Relaxed structures: F-43m YNiBi(100) on Fm-3m MgO(100)

2 cells of YNiBi(100) on 5 of MgO(100), with [001] along [01-3]; the film is strained by +2.9% and +2.9% in the plane and −1.1% along its normal. The learned potential PET-MAD placed the film on the substrate, for up to three pairs of terminations. DFT then relaxed up to 6 Å on each side of the interface, with the rest of the substrate held and the rest of the film rigid, and the same atoms of each slab alone.

The interface (14 Bi, 45 Mg, 14 Ni, 45 O and 14 Y atoms), relaxed in r2SCAN+rVV10:
132
Lattice="2.9591 5.9181 0 -5.9181 2.9591 0 0 0 53.76" pbc="T T F"
O -1.482 1.479 6.797
Mg -2.962 2.959 6.813
Mg -0.003 2.959 6.813
O -4.441 4.438 6.797
O -1.482 4.438 6.797
O 1.477 4.438 6.797
Mg -2.962 5.918 6.813
Mg -0.003 5.918 6.813
Mg 2.956 5.918 6.813
O -1.482 7.397 6.797
Mg -1.482 1.479 8.901
O -2.962 2.958 8.92
O -0.003 2.959 8.92
Mg -4.441 4.439 8.901
Mg -1.482 4.439 8.901
Mg 1.477 4.439 8.901
O -2.962 5.918 8.92
O -0.003 5.918 8.92
O 2.956 5.918 8.92
Mg -1.482 7.397 8.901
O -1.481 1.479 11.013
Mg -2.961 2.959 10.996
Mg -0.002 2.959 10.996
O -4.44 4.438 11.013
O -1.481 4.438 11.013
O 1.478 4.438 11.013
Mg -2.961 5.918 10.996
Mg -0.002 5.918 10.996
Mg 2.957 5.918 10.996
O -1.481 7.397 11.013
O 0 0 13.096
Mg -1.48 1.48 13.096
O -2.959 2.959 13.096
O 0 2.959 13.096
Mg -4.439 4.439 13.096
Mg -1.48 4.439 13.096
Mg 1.48 4.439 13.096
O -2.959 5.918 13.096
O 0 5.918 13.096
Mg -1.48 7.398 13.096
Mg 0 0 15.188
O -1.48 1.48 15.188
Mg -2.959 2.959 15.188
Mg 0 2.959 15.188
O -4.439 4.439 15.188
O -1.48 4.439 15.188
O 1.48 4.439 15.188
Mg -2.959 5.918 15.188
Mg 0 5.918 15.188
O -1.48 7.398 15.188
O 0 0 17.281
Mg -1.48 1.48 17.281
O -2.959 2.959 17.281
O 0 2.959 17.281
Mg -4.439 4.439 17.281
Mg -1.48 4.439 17.281
Mg 1.48 4.439 17.281
O -2.959 5.918 17.281
O 0 5.918 17.281
Mg -1.48 7.398 17.281
O -1.482 1.477 19.381
Mg -2.959 2.959 19.383
Mg -0.001 2.961 19.379
O -4.436 4.441 19.381
O -1.481 4.44 19.384
O 1.48 4.439 19.381
Mg -2.954 5.919 19.385
Mg -0.005 5.917 19.385
O -1.478 7.396 19.384
Mg -2.957 8.875 19.379
Mg -1.493 1.482 21.471
O -2.959 2.959 21.485
O 0.005 2.972 21.464
Mg -4.424 4.437 21.471
Mg -1.477 4.441 21.502
Mg 1.48 4.439 21.473
O -2.944 5.921 21.507
O -0.013 5.916 21.507
Mg -1.481 7.396 21.502
O -2.963 8.864 21.464
Mg -0.003 0.048 23.526
O -1.473 1.494 23.518
Mg 0.005 2.912 23.525
O -4.444 4.424 23.518
Mg -2.958 2.959 23.626
O 1.48 4.439 23.581
O -1.446 4.414 23.692
Mg -2.956 5.873 23.655
Mg -0.002 5.963 23.655
O -1.512 7.423 23.695
Ni 1.484 4.438 25.528
Bi -3.739 5.153 26.817
Bi 0.797 6.686 26.817
Y -0.786 3.797 26.853
Y -2.157 8.04 26.851
Ni 0.01 1.48 28.425
Ni -1.47 5.92 28.458
Bi -0.737 3.688 30.014
Y -3.695 5.192 30.018
Y 0.756 6.646 30.018
Bi -2.202 8.151 30.013
Ni -2.949 2.96 31.6
Ni 1.49 4.44 31.6
Y -0.729 3.7 33.188
Bi -3.688 5.18 33.188
Bi 0.75 6.659 33.188
Y -2.209 8.139 33.188
Ni 0.01 1.481 34.777
Ni -1.469 5.919 34.777
Bi -0.729 3.7 36.366
Y -3.688 5.18 36.366
Y 0.75 6.659 36.366
Bi -2.209 8.139 36.366
Ni -2.949 2.96 37.955
Ni 1.49 4.44 37.955
Y -0.729 3.7 39.544
Bi -3.688 5.18 39.544
Bi 0.75 6.659 39.544
Y -2.209 8.139 39.544
Ni 0.01 1.481 41.132
Ni -1.469 5.919 41.132
Bi -0.733 3.705 42.702
Y -3.694 5.18 42.742
Y 0.75 6.661 42.741
Bi -2.211 8.14 42.702
Ni -2.952 2.961 44.307
Ni 1.487 4.443 44.309
Y -0.743 3.731 45.822
Y -2.206 8.115 45.822
Bi -3.654 5.197 45.984
Bi 0.705 6.651 45.983
Ni 0.004 1.479 46.936

The strained slab of F-43m YNiBi(100) alone (14 Bi, 14 Ni and 14 Y atoms), relaxed in r2SCAN+rVV10:
42
Lattice="2.9591 5.9181 0 -5.9181 2.9591 0 0 0 34.56" pbc="T T F"
Ni 1.499 4.442 6.779
Bi -3.661 5.124 7.66
Bi 0.739 6.718 7.661
Y -0.751 3.691 7.832
Y -2.17 8.15 7.832
Ni 0.019 1.481 9.376
Ni -1.46 5.92 9.376
Y -3.685 5.19 10.906
Y 0.763 6.644 10.906
Bi -0.729 3.696 10.951
Bi -2.193 8.139 10.951
Ni -2.941 2.957 12.516
Ni 1.498 4.436 12.516
Y -0.721 3.696 14.104
Bi -3.681 5.176 14.104
Bi 0.758 6.656 14.104
Y -2.201 8.135 14.104
Ni 0.018 1.477 15.693
Ni -1.461 5.916 15.693
Bi -0.721 3.696 17.282
Y -3.681 5.176 17.282
Y 0.758 6.656 17.282
Bi -2.201 8.135 17.282
Ni -2.941 2.957 18.871
Ni 1.498 4.436 18.871
Y -0.721 3.696 20.46
Bi -3.681 5.176 20.46
Bi 0.758 6.656 20.46
Y -2.201 8.135 20.46
Ni 0.018 1.477 22.048
Ni -1.461 5.916 22.048
Bi -0.725 3.701 23.618
Bi -2.203 8.137 23.617
Y -3.686 5.176 23.657
Y 0.758 6.657 23.657
Ni -2.944 2.957 25.223
Ni 1.495 4.439 25.224
Y -0.735 3.728 26.738
Y -2.198 8.111 26.738
Bi -3.646 5.194 26.9
Bi 0.713 6.648 26.899
Ni 0.012 1.475 27.852
